Relaxed structures: amorphous SiO2/HfO2 with an oxide layer of 75% Nd and 25% V

Each slab has the added oxide between SiO2 below and HfO2 above. Learned potentials melted, quenched and relaxed it. DFT then relaxed only its middle, for up to 12 steps.

A slab (Hf24Nd6O110Si24V2), relaxed in r2SCAN:
166
Lattice="10.5 0 0 0 10.5 0 0 0 30" pbc="T T F"
O 2.17 0.05 5.44
O 9.89 1.242 5.4
O 4.675 0.869 5.466
O 7.197 1.579 5.643
O 4.207 8.718 5.802
O 5.341 3.475 5.921
Si 0.76 0.581 6.093
Si 3.661 10.243 6.07
Si 5.706 1.906 6.185
O 4.379 6.017 6.18
O 2.787 3.875 6.282
Si 8.631 1.666 6.393
Si 4.265 4.461 6.635
Si 4.683 7.5 6.792
O 0.191 9.733 6.8
O 1.183 1.843 7.018
O 8.65 3.185 6.982
O 0.354 4.46 6.951
O 6.298 7.531 7.054
Si 1.56 3.396 7.23
O 8.454 5.859 7.357
O 8.646 0.603 7.635
Si 9.352 4.511 7.586
O 3.704 10.429 7.696
O 5.608 1.663 7.802
Si 7.62 7.162 7.941
O 8.622 8.437 7.938
Si 9.533 9.768 7.942
O 3.813 7.754 8.148
O 4.452 4.374 8.259
Si 4.726 0.668 8.726
O 2.054 3.38 8.775
O 9.582 4.357 9.182
O 10.226 9.838 9.371
O 7.545 6.515 9.467
O 3.829 1.667 9.611
Si 5.013 4.699 9.743
Si 3.699 7.389 9.72
O 10.057 6.728 9.815
O 5.585 10.318 9.789
O 2.175 6.928 9.921
Si 8.867 5.643 10.027
O 4.829 6.281 10.039
Si 2.866 2.876 10.07
O 6.336 3.943 10.193
O 3.854 4.008 10.692
Si 0.816 6.948 10.779
O 3.934 8.6 10.757
O 1.731 10.481 10.842
Si 0.253 9.844 10.878
Si 4.989 9.727 11.226
O 2.224 2.353 11.471
O 0.474 8.364 11.495
O 8.665 5.326 11.604
O 9.635 0.132 11.743
O 4.157 0.491 11.931
O 0.917 5.758 11.854
Si 2.51 0.821 11.999
Nd 5.816 2.75 12.064
O 6.136 9.228 12.18
O 7.617 1.498 12.862
O 6.401 4.884 12.882
Si 9.179 1.088 12.988
O 10.187 2.364 13.104
Si 7.931 5.38 13.053
O 3.129 5.345 13.319
Si 1.588 5.667 13.314
O 1.999 0.507 13.462
O 7.993 6.789 13.842
Nd 7.667 9.056 13.761
O 1.266 7.168 13.995
O 8.612 4.231 14.056
O 4.784 3.166 14.215
O 0.742 4.555 14.165
O 9.351 0.128 14.308
Si 10.057 3.482 14.277
Nd 4.914 5.889 14.426
O 3.911 7.959 14.55
Si 2.415 7.851 15.02
Nd 1.054 0.67 15.405
O 9.879 2.639 15.655
O 2.626 2.388 15.848
V 4.15 3.045 15.779
O 6.927 8.499 15.761
O 1.674 8.973 15.904
O 6.984 5.242 16.041
O 2.271 6.442 16.011
O 9.738 7.748 16.098
Nd 7.577 3.15 16.339
O 4.404 4.691 16.422
V 0.565 6.598 16.363
Hf 7.762 6.954 16.485
O 5.303 1.98 16.56
O 10.155 5.216 16.579
O 0.948 0.415 18.085
O 0.87 6.833 18.111
O 6.233 7.12 18.096
Nd 10.147 8.964 18.243
O 8.799 0.38 18.309
O 6.211 3.516 18.314
O 8.806 3.492 18.342
O 8.75 6.807 18.348
O 3.717 7.027 18.424
O 6.148 10.448 18.385
O 3.677 10.47 18.386
O 3.688 3.432 18.512
O 0.852 3.523 18.471
Hf 4.855 5.197 18.533
Hf 4.964 1.684 18.668
Hf 4.947 8.783 18.724
Hf 10.21 1.854 18.828
Hf 10.163 5.165 18.768
Hf 2.289 0.058 19.848
Hf 7.543 0.025 19.884
Hf 2.3 3.516 19.941
Hf 7.465 3.54 19.941
Hf 2.329 7.046 19.895
Hf 7.481 7.035 19.924
O 1.241 8.786 19.858
O 6.341 5.326 20.022
O 6.387 1.774 20.139
O 1.151 5.36 20.15
O 6.335 8.714 20.177
O 1.132 1.746 20.266
O 3.676 5.258 20.306
O 8.855 8.799 20.252
O 3.666 1.713 20.352
O 8.911 1.827 20.408
O 8.896 5.215 20.374
O 3.699 8.769 20.369
O 2.517 0.025 22.03
O 7.767 0.022 22.023
O 2.526 3.518 22.029
O 7.777 3.511 22.025
O 2.519 7.027 22.033
O 7.771 7.021 22.026
O 5.045 0.02 22.225
O 10.295 0.022 22.224
O 5.054 3.52 22.217
O 10.304 3.519 22.217
O 5.046 7.022 22.227
O 10.297 7.021 22.224
Hf 3.932 1.772 22.512
Hf 9.182 1.771 22.509
Hf 3.937 5.269 22.513
Hf 9.188 5.267 22.508
Hf 3.93 8.773 22.518
Hf 9.182 8.772 22.51
Hf 1.266 0.023 23.614
Hf 6.518 0.02 23.61
Hf 1.27 3.519 23.611
Hf 6.521 3.516 23.608
Hf 1.268 7.021 23.615
Hf 6.521 7.019 23.61
O 0.118 1.775 24.039
O 2.561 1.772 23.986
O 5.37 1.773 24.038
O 7.811 1.766 23.983
O 0.124 5.269 24.037
O 2.564 5.27 23.982
O 5.376 5.267 24.038
O 7.815 5.266 23.976
O 0.118 8.772 24.037
O 2.559 8.777 23.99
O 5.371 8.771 24.04
O 7.811 8.771 23.98

A slab (Hf24Nd6O110Si24V2), relaxed in r2SCAN:
166
Lattice="10.5 0 0 0 10.5 0 0 0 30" pbc="T T F"
O 8.114 7.74 5.548
O 2.688 8.373 5.451
O 5.634 8.903 5.49
O 8.917 5.226 5.783
O 0.233 7.231 5.772
O 9.83 2.774 5.995
O 2.514 5.866 6.121
O 7.098 3.295 6.199
Si 9.237 6.753 6.211
Si 4.132 8.754 6.153
O 1.936 1.716 6.271
Si 1.753 7.309 6.298
Si 7.04 8.724 6.295
O 4.945 4.82 6.441
O 4.581 2.198 6.46
Si 8.638 3.799 6.496
O 7.721 10.191 6.514
Si 0.407 1.832 6.822
O 3.812 10.216 6.76
O 10.269 0.332 6.867
Si 5.612 3.394 6.864
Si 3.354 1.25 6.972
Si 3.883 5.871 7.016
O 4.424 7.41 7.041
Si 8.854 0.055 7.626
O 9.16 6.843 7.834
O 6.888 8.104 7.816
O 1.863 7.658 7.918
O 8.757 3.938 8.123
O 0.353 2.418 8.361
O 3.043 1.366 8.54
O 8.46 1.379 8.476
O 5.71 3.415 8.469
O 3.432 5.638 8.571
Si 8.254 7.881 8.688
O 9.001 9.326 8.671
Si 9.342 2.672 8.954
Si 2.546 6.866 9.196
O 1.283 6.204 9.976
Si 3.103 1.626 10.15
Si 5.51 3.372 10.082
O 8.066 7.114 10.082
O 3.371 7.785 10.265
O 3.923 3.047 10.432
O 9.566 2.937 10.551
O 1.585 1.784 10.74
O 6.492 2.246 10.752
O 3.916 0.506 10.912
O 5.936 4.687 10.905
O 9.769 0.472 11.037
Si 0.116 1.867 11.321
Si 1.096 5.646 11.482
Si 8.805 6.953 11.5
O 9.94 5.795 11.739
O 9.583 8.317 11.699
O 1.624 4.219 11.865
Si 3.453 7.658 11.881
O 6.505 8.929 11.943
Si 10.091 9.761 12.064
Nd 5.724 0.528 12.198
Nd 7.582 3.807 12.228
O 1.183 9.839 12.153
O 2.228 6.64 12.316
O 4.833 6.862 12.367
O 7.58 6.551 12.529
Si 6.29 7.601 12.769
O 3.431 8.953 12.838
O 10.379 2.093 12.941
Nd 3.662 4.573 13.077
O 7.784 1.657 13.164
O 5.677 3.299 13.455
Si 2.04 9.597 13.514
O 9.394 10.113 13.509
Si 9.176 1.232 13.794
O 2.341 0.455 14.328
O 4.888 0.936 14.372
O 6.302 7.903 14.392
O 1.242 8.541 14.414
O 2.042 4.784 14.541
O 8.914 4.028 14.665
Si 5.392 2.398 14.814
O 4.548 5.99 15.111
O 9.569 1.361 15.332
Nd 0.793 3.101 15.374
O 4.327 3.294 15.625
Nd 1.897 6.71 15.743
V 5.196 7.445 15.7
O 6.793 2.28 15.762
O 3.867 8.632 15.77
V 7.903 3.709 15.986
Hf 3.381 0.043 16.088
O 6.783 4.918 16.148
Nd 9.879 9.434 16.124
O 10.234 7.199 16.297
O 1.405 10.102 16.67
O 5.179 0.485 16.878
O 0.826 4.703 17.1
Hf 4.823 4.766 17.129
O 6.014 7.162 17.105
O 1.616 2.062 17.235
O 3.501 6.276 17.378
O 8.689 3.38 17.491
O 7.944 10.442 17.696
Hf 6.502 1.378 17.861
O 3.448 3.58 18.095
Hf 10.244 6.243 18.072
O 3.224 10.319 18.189
O 5.951 3.263 18.277
O 8.36 6.796 18.292
Hf 1.353 0.532 18.505
O 1.396 7.07 18.557
O 10.327 9.704 18.679
Hf 1.437 3.566 18.76
O 5.103 5.492 19.135
O 0.012 2.08 19.276
Hf 6.756 6.771 19.341
Hf 3.245 6.755 19.37
O 5.034 8.076 19.425
O 10.331 4.69 19.474
Hf 8.667 10.172 19.54
O 5.244 1.159 19.564
Hf 8.832 3.403 19.596
Hf 4.406 3.036 19.698
Hf 4.265 9.827 19.755
O 7.834 1.558 19.919
O 2.583 1.827 19.934
O 2.533 4.908 20.052
O 7.581 4.961 20.101
O 7.562 8.622 20.082
O 2.63 8.66 20.142
O 3.733 3.301 21.699
O 8.984 3.293 21.701
O 3.739 6.793 21.699
O 8.988 6.796 21.698
O 3.738 10.291 21.701
O 8.987 10.293 21.701
O 1.208 3.294 21.896
O 6.458 3.295 21.895
O 1.214 6.796 21.89
O 6.463 6.796 21.898
O 1.211 10.295 21.896
O 6.461 10.293 21.892
Hf 2.324 1.545 22.185
Hf 7.575 1.545 22.185
Hf 2.327 5.045 22.183
Hf 7.575 5.045 22.184
Hf 2.33 8.546 22.185
Hf 7.58 8.545 22.186
Hf 4.987 3.295 23.282
Hf 10.238 3.293 23.285
Hf 4.992 6.794 23.285
Hf 10.245 6.794 23.28
Hf 4.995 10.293 23.283
Hf 10.242 10.292 23.284
O 0.888 1.543 23.712
O 6.138 1.543 23.708
O 8.947 1.545 23.658
O 3.698 1.55 23.654
O 0.888 5.045 23.706
O 3.695 5.048 23.659
O 6.137 5.043 23.709
O 8.948 5.048 23.655
O 0.894 8.543 23.707
O 3.703 8.544 23.659
O 6.144 8.546 23.71
O 8.954 8.546 23.658

A slab (Hf24Nd6O110Si24V2), relaxed in r2SCAN:
166
Lattice="10.5 0 0 0 10.5 0 0 0 30" pbc="T T F"
O 8.064 9.692 5.327
O 6.904 7.275 5.568
O 8.141 2.042 5.768
O 1.685 6.778 5.838
O 9.667 7.594 5.843
O 1.143 9.414 5.832
O 4.306 6.373 5.965
Si 8.178 8.204 6.032
O 1.596 1.596 6.146
O 2.412 4.269 6.206
Si 8.206 0.493 6.322
Si 0.683 7.931 6.366
O 10.346 3.455 6.521
Si 2.838 5.842 6.492
Si 5.647 7.048 6.62
Si 0.858 0.258 6.714
O 9.749 0.4 6.836
Si 1.409 3.101 6.779
Si 8.802 3.103 6.845
O 8.108 4.556 7.02
O 5.395 8.51 7.35
O 6.993 0.261 7.417
O 7.948 8.412 7.653
O 6.148 6.028 7.769
O 0.767 7.976 7.996
O 2.857 6.079 8.086
Si 6.639 9.309 8.085
O 8.52 2.298 8.241
O 1.36 10.481 8.237
Si 7.375 5.182 8.337
O 1.627 2.932 8.366
Si 0.899 9.18 9.087
O 6.852 3.969 9.271
Si 7.535 2.52 9.481
O 8.27 5.941 9.486
Si 3.283 5.861 9.626
O 6.386 9.26 9.634
O 6.296 1.537 9.674
Si 2.56 2.877 9.725
O 9.861 9.187 9.744
O 3.68 1.691 9.847
O 3.376 4.271 9.814
O 4.73 6.539 10.015
O 1.877 9.313 10.363
Si 5.056 1.641 10.742
O 8.573 2.376 10.7
O 2.238 6.542 10.671
O 1.598 2.764 11.01
Si 8.2 5.906 11.124
Si 9.279 8.87 11.234
Si 6.352 9.55 11.209
Si 5.296 6.723 11.522
O 8.864 7.316 11.525
O 5.312 0.225 11.554
O 7.93 9.742 11.643
O 5.152 2.872 11.74
O 6.645 5.787 11.736
O 8.923 4.649 11.902
O 5.79 8.207 11.912
Si 1.572 9.594 11.952
Si 8.902 2.997 12.13
O 0.002 9.25 12.199
Si 2.503 6.835 12.281
O 1.807 0.615 12.474
Si 1.429 2.228 12.546
O 4.078 6.313 12.518
O 2.503 8.453 12.646
O 10.294 2.502 12.774
O 1.415 6.113 13.147
O 7.852 2.451 13.211
Nd 5.947 3.64 13.621
O 2.005 3.09 13.745
Nd 0.389 4.761 14.518
O 5.769 1.381 14.572
O 10.063 9.887 14.615
O 9.483 7.082 14.89
Nd 8.247 0.804 14.964
O 5.309 5.738 14.988
O 8.171 4.478 15.063
V 9.817 8.574 15.637
O 2.647 5.682 15.692
O 4.552 3.296 15.788
Nd 7.278 6.739 15.932
Si 5.357 1.838 16.044
V 4.149 5.035 16.038
O 8.241 8.973 16.214
O 9.582 1.979 16.316
O 6.861 2.107 16.711
O 10.265 4.877 16.815
O 0.652 8.414 16.797
Hf 8.475 3.662 16.875
O 5.389 8.29 17.044
Nd 3.113 7.968 17.12
O 4.675 1.002 17.215
O 7.04 5.06 17.345
O 4.41 5.637 17.595
Nd 0.509 1.531 18.264
O 2.031 9.894 18.516
O 9.681 3.363 18.647
O 1.841 3.611 18.629
Hf 0.316 5.106 18.737
O 1.775 6.76 18.68
O 9.62 6.894 18.661
O 9.809 10.152 18.667
O 7.208 10.32 18.682
Hf 6.011 1.499 18.805
O 7.229 3.207 18.892
Hf 5.906 8.743 18.93
O 6.755 6.887 19.021
Hf 0.346 8.512 18.98
Hf 5.937 4.875 19.073
O 4.719 3.043 19.258
O 3.999 8.162 19.437
O 4.856 0.049 19.742
Hf 3.003 3.469 20.209
Hf 3.008 10.175 20.23
O 4.247 5.277 20.257
Hf 8.353 6.83 20.32
Hf 8.503 10.334 20.313
O 9.677 1.526 20.442
Hf 8.568 3.221 20.402
O 9.538 5.089 20.418
Hf 2.917 6.72 20.38
O 2.21 1.535 20.532
O 9.544 8.531 20.601
O 7.068 1.516 20.77
O 7.025 5.014 20.796
O 1.71 5.068 20.785
O 1.749 8.535 20.775
O 7.001 8.646 20.794
O 2.946 3.307 22.438
O 8.201 3.304 22.446
O 2.95 6.803 22.438
O 8.201 6.797 22.443
O 2.946 10.301 22.437
O 8.195 10.307 22.445
O 0.422 3.308 22.642
O 5.671 3.303 22.631
O 0.422 6.807 22.635
O 5.674 6.803 22.639
O 0.416 10.304 22.629
O 5.67 10.306 22.64
Hf 1.531 1.553 22.918
Hf 6.786 1.556 22.929
Hf 1.537 5.058 22.923
Hf 6.788 5.053 22.926
Hf 1.536 8.557 22.919
Hf 6.784 8.555 22.926
Hf 4.198 3.303 24.022
Hf 9.45 3.304 24.033
Hf 4.198 6.802 24.026
Hf 9.451 6.804 24.027
Hf 4.195 10.303 24.024
Hf 9.449 10.303 24.026
O 0.094 1.549 24.446
O 2.899 1.553 24.39
O 8.152 1.558 24.405
O 5.343 5.049 24.445
O 2.9 5.059 24.4
O 8.153 5.053 24.404
O 0.097 8.556 24.448
O 2.903 8.556 24.395
O 8.155 8.553 24.396
O 5.34 1.558 24.45
O 0.096 5.059 24.451
O 5.344 8.553 24.45

A slab (Hf24Nd6O110Si24V2), relaxed in r2SCAN:
166
Lattice="10.5 0 0 0 10.5 0 0 0 30" pbc="T T F"
O 3.106 8.949 5.466
O 0.48 10.253 5.495
O 5.95 8.423 5.617
O 4.925 0.256 5.946
Si 4.584 9.181 6.144
O 8.492 9.428 6.053
O 8.967 1.576 6.195
Si 1.683 9.349 6.189
O 7.892 6.78 6.292
Si 9.61 0.079 6.373
Si 7.364 8.308 6.461
O 0.907 7.991 6.582
O 6.48 2.259 6.709
O 8.209 4.13 6.885
O 10.202 5.732 7.005
Si 8.014 2.541 7.117
Si 5.309 1.259 7.15
Si 8.597 5.654 7.236
O 3.987 2.076 7.519
O 2.145 10.183 7.501
Si 0.682 6.831 7.66
O 4.511 8.769 7.738
O 10.131 0.107 7.931
O 2.105 6.207 8.032
O 7.072 8.589 8.044
O 5.833 0.377 8.413
Si 1.116 0.447 8.494
O 1.533 2.036 8.479
O 8.243 2.182 8.689
Si 3.064 2.583 8.717
Si 5.747 9.278 8.683
O 3.358 4.165 8.785
O 8.265 6.064 8.786
O 0.012 7.313 9.065
Si 2.675 5.5 9.352
Si 9.5 6.132 9.845
O 3.937 6.402 9.868
O 9.643 4.422 9.966
O 1.264 10.274 9.957
O 3.525 1.785 10.06
Si 8.693 3.034 10.095
O 5.494 8.713 10.147
O 1.587 5.252 10.532
O 9.406 1.778 10.85
Si 4.414 7.656 10.76
O 3.091 8.539 10.981
O 7.519 3.537 11.127
Si 1.83 9.463 11.23
O 9.048 9.58 11.248
O 9.309 6.876 11.271
Si 2.867 1.745 11.509
O 1.68 2.81 11.677
Si 9.054 0.589 11.898
Si 1.827 4.449 11.951
O 0.775 8.55 12.006
O 2.438 0.257 12.11
O 5.158 7.156 12.079
Si 9.653 8.29 12.058
O 3.296 4.705 12.438
O 4.108 1.923 12.557
Si 7.473 3.981 12.715
O 7.722 0.722 12.764
O 7.19 5.61 12.825
O 10.348 0.629 12.924
O 0.726 4.81 13.079
Si 5.993 6.59 13.314
O 8.936 3.698 13.402
O 4.596 9.578 13.527
O 6.368 3.28 13.595
O 9.156 8.268 13.598
V 3.952 0.566 13.745
Nd 4.322 3.781 14.183
Si 10.263 4.132 14.2
O 6.613 7.728 14.302
O 4.964 5.917 14.375
Nd 6.953 10.053 14.434
Hf 0.511 0.818 14.668
O 2.62 1.075 14.812
O 5.149 1.2 14.791
O 0.469 2.856 14.992
O 1.275 9.501 15.234
O 9.998 5.147 15.443
Nd 8.765 7.103 15.573
O 9.248 0.738 15.671
O 2.362 7.036 15.761
Nd 5.219 7.061 16.316
V 1.853 8.402 16.433
O 3.776 3.703 16.453
O 7.023 5.559 16.544
O 7.083 8.558 16.623
O 6.881 0.648 16.767
Nd 4.002 1.397 16.806
O 3.535 9.178 16.829
Si 8.36 1.263 16.912
O 10.405 8.28 16.957
O 8.404 2.828 17.316
Nd 0.198 3.925 17.46
O 2.121 2.51 18.023
Hf 7.043 4.42 18.118
O 8.903 0.38 18.25
O 5.441 2.927 18.278
O 5.084 5.536 18.292
Hf 6.941 9.562 18.325
O 1.888 5.254 18.359
O 8.922 5.276 18.407
O 1.885 8.018 18.384
Hf 3.538 4.037 18.464
O 1.705 10.479 18.494
O 5.06 0.238 18.569
O 5.457 8.215 18.812
Hf 10.482 9.203 18.771
Hf 3.501 9.276 18.974
O 8.435 8.342 19.084
O 10.479 2.585 19.574
Hf 1.76 1.503 19.845
Hf 1.764 6.533 19.931
Hf 8.842 1.566 20.045
Hf 5.467 1.702 19.966
O 3.588 2.608 20.037
O 7.266 2.795 19.979
Hf 8.963 6.53 19.965
Hf 5.115 6.603 20.013
O 0.133 7.804 20.149
O 7.007 5.694 20.233
O 7.059 0.181 20.316
O 3.45 7.786 20.316
O 10.459 0.119 20.435
O 3.558 5.281 20.4
O 3.39 0.092 20.486
O 0.09 5.366 20.496
O 1.783 1.289 22.078
O 5.285 1.289 22.081
O 8.785 1.29 22.081
O 1.786 6.541 22.087
O 5.285 6.537 22.084
O 8.788 6.541 22.084
O 1.788 4.013 22.276
O 5.287 4.01 22.278
O 8.788 4.014 22.281
O 1.788 9.262 22.279
O 5.288 9.26 22.275
O 8.786 9.262 22.277
Hf 0.037 5.128 22.568
Hf 3.538 5.127 22.566
Hf 7.037 5.125 22.566
Hf 0.036 10.376 22.562
Hf 3.538 10.374 22.561
Hf 7.038 10.376 22.564
Hf 1.787 2.538 23.663
Hf 5.286 2.538 23.667
Hf 8.787 2.538 23.667
Hf 1.786 7.791 23.671
Hf 5.287 7.789 23.668
Hf 8.786 7.79 23.668
O 0.036 1.243 24.034
O 3.537 1.243 24.032
O 7.038 1.242 24.038
O 0.036 6.495 24.042
O 3.538 6.493 24.04
O 7.037 6.494 24.037
O 0.04 3.684 24.091
O 3.537 3.684 24.091
O 7.036 3.684 24.093
O 0.036 8.937 24.091
O 3.538 8.935 24.092
O 7.035 8.935 24.092

A slab (Hf24Nd6O110Si24V2), relaxed in r2SCAN:
166
Lattice="10.5 0 0 0 10.5 0 0 0 30" pbc="T T F"
O 5.563 3.87 5.421
O 8.309 4.967 5.436
O 2.836 3.386 5.656
O 0.028 6.51 5.695
O 0.514 9.245 5.811
O 0.252 3.848 5.919
O 1.137 1.319 6.113
Si 7.028 4.199 6.123
Si 9.777 5.136 6.157
O 6.629 0.207 6.316
O 9.182 0.542 6.335
O 7.637 2.713 6.332
Si 4.324 3.213 6.298
O 4.456 1.588 6.426
Si 1.472 2.885 6.392
Si 0.607 7.782 6.525
O 4.326 9.26 6.475
Si 0.201 0.11 6.646
Si 7.81 1.194 6.831
O 2.194 7.564 6.843
Si 5.103 0.162 6.868
O 6.644 5.121 7.418
Si 3.623 8.075 7.414
O 4.559 6.758 7.628
O 4.365 4.037 7.72
O 9.522 5.233 7.745
O 10.154 7.907 7.848
O 1.792 2.909 7.984
Si 5.218 5.362 8.187
O 0.399 10.289 8.268
O 7.838 1.337 8.433
O 5.194 0.178 8.475
O 3.38 8.829 8.839
Si 10.381 8.952 9.081
O 3.002 0.968 9.277
Si 1.984 2.183 9.409
O 8.403 3.696 9.359
Si 9.45 4.911 9.353
Si 3.975 10.229 9.415
O 5.384 5.286 9.746
O 8.892 9.29 9.699
Si 7.964 2.226 9.791
O 0.736 1.511 10.127
O 0.381 4.594 10.104
O 8.703 6.042 10.309
O 0.861 8.575 10.26
O 2.634 3.321 10.386
O 6.562 2.211 10.634
O 9.022 1.789 10.935
O 4.602 7.365 11.016
O 4.317 9.976 10.976
O 1.858 6.451 11.058
V 1.929 4.706 11.206
Si 4.997 5.803 11.211
Si 8.493 9.537 11.262
Si 10.435 1.177 11.508
Si 1.298 7.849 11.623
Si 7.935 6.444 11.678
O 7.946 8.068 11.751
O 7.278 10.479 11.837
O 3.771 5.006 11.861
Si 4.184 8.624 11.894
O 9.874 10.152 11.883
O 6.459 5.811 11.967
Si 6.672 1.587 12.148
O 2.55 8.673 12.253
O 0.948 1.521 12.687
O 1.339 4.296 12.722
O 0.174 7.68 12.748
O 5.328 1.223 12.957
O 7.663 2.363 13.149
O 8.714 5.983 13.07
O 4.895 8.793 13.287
Nd 2.96 0.542 13.439
Si 9.554 7.216 13.854
Nd 6.614 9.924 14.255
O 8.524 8.312 14.443
V 1.86 3.97 14.481
O 3.005 2.634 14.709
Nd 8.023 3.921 14.753
O 5.78 3.789 14.966
O 2.476 5.501 15.027
O 1.745 9.901 15.042
O 10.287 6.497 15.09
O 0.472 3.656 15.201
O 4.471 0.268 15.273
O 9.582 1.113 15.85
O 6.916 1.28 15.858
Hf 4.886 2.231 15.872
Nd 4.86 5.733 15.991
Hf 1.511 7.243 16.064
O 6.179 8.669 16.23
O 7.182 5.59 16.387
O 3.449 7.878 16.365
Hf 0.594 10.392 16.461
Si 8.275 1.51 16.741
O -0.001 8.574 16.744
Nd 8.284 7.623 16.848
Hf 4.518 9.528 16.912
O 4.108 3.772 16.969
O 8.213 3.121 17.067
O 4.695 1.142 17.663
O 1.514 6.327 17.663
O 8.457 0.558 18.039
O 1.832 10.268 18.046
Hf 7.308 4.619 18.293
O 5.452 5.625 18.301
O 9.011 5.742 18.261
O 2.094 4.133 18.847
O 5.181 9.454 18.799
Hf 4.225 3.933 18.976
O 6.082 3.037 19.088
O 7.755 7.952 19.185
Hf 1.805 6.14 19.618
O 3.039 7.78 19.556
Hf 5.11 0.878 19.656
O 10.247 2.347 19.687
Hf 1.82 9.337 19.797
Hf 8.957 0.87 19.939
Nd 5.411 7.386 19.871
O 0.392 7.665 19.855
O 3.503 2.369 20.027
Hf 9.04 6.71 19.972
Hf 1.467 3.018 20.287
O 7.341 5.38 20.287
O 7.018 0.346 20.427
O 3.654 5.338 20.416
O 0.02 10.261 20.429
O 0.279 5.004 20.511
O 3.469 10.341 20.481
O 1.83 1.308 22.058
O 5.335 1.306 22.057
O 8.833 1.31 22.058
O 1.839 6.559 22.071
O 5.338 6.558 22.071
O 8.84 6.563 22.077
O 1.834 4.032 22.262
O 5.337 4.031 22.26
O 8.836 4.035 22.266
O 1.838 9.279 22.255
O 5.336 9.277 22.256
O 8.837 9.282 22.264
Hf 0.088 10.397 22.54
Hf 3.587 10.395 22.538
Hf 7.085 10.395 22.541
Hf 0.087 5.15 22.559
Hf 3.586 5.147 22.551
Hf 7.086 5.149 22.556
Hf 1.833 2.557 23.646
Hf 5.334 2.557 23.645
Hf 8.833 2.557 23.647
Hf 1.84 7.812 23.653
Hf 5.337 7.811 23.654
Hf 8.839 7.814 23.66
O 0.082 1.262 24.015
O 3.585 1.264 24.009
O 7.083 1.262 24.014
O 0.094 6.516 24.035
O 3.59 6.515 24.026
O 7.087 6.516 24.032
O 0.084 3.704 24.08
O 3.584 3.705 24.075
O 7.083 3.704 24.079
O 0.091 8.96 24.073
O 3.588 8.96 24.074
O 7.085 8.959 24.075
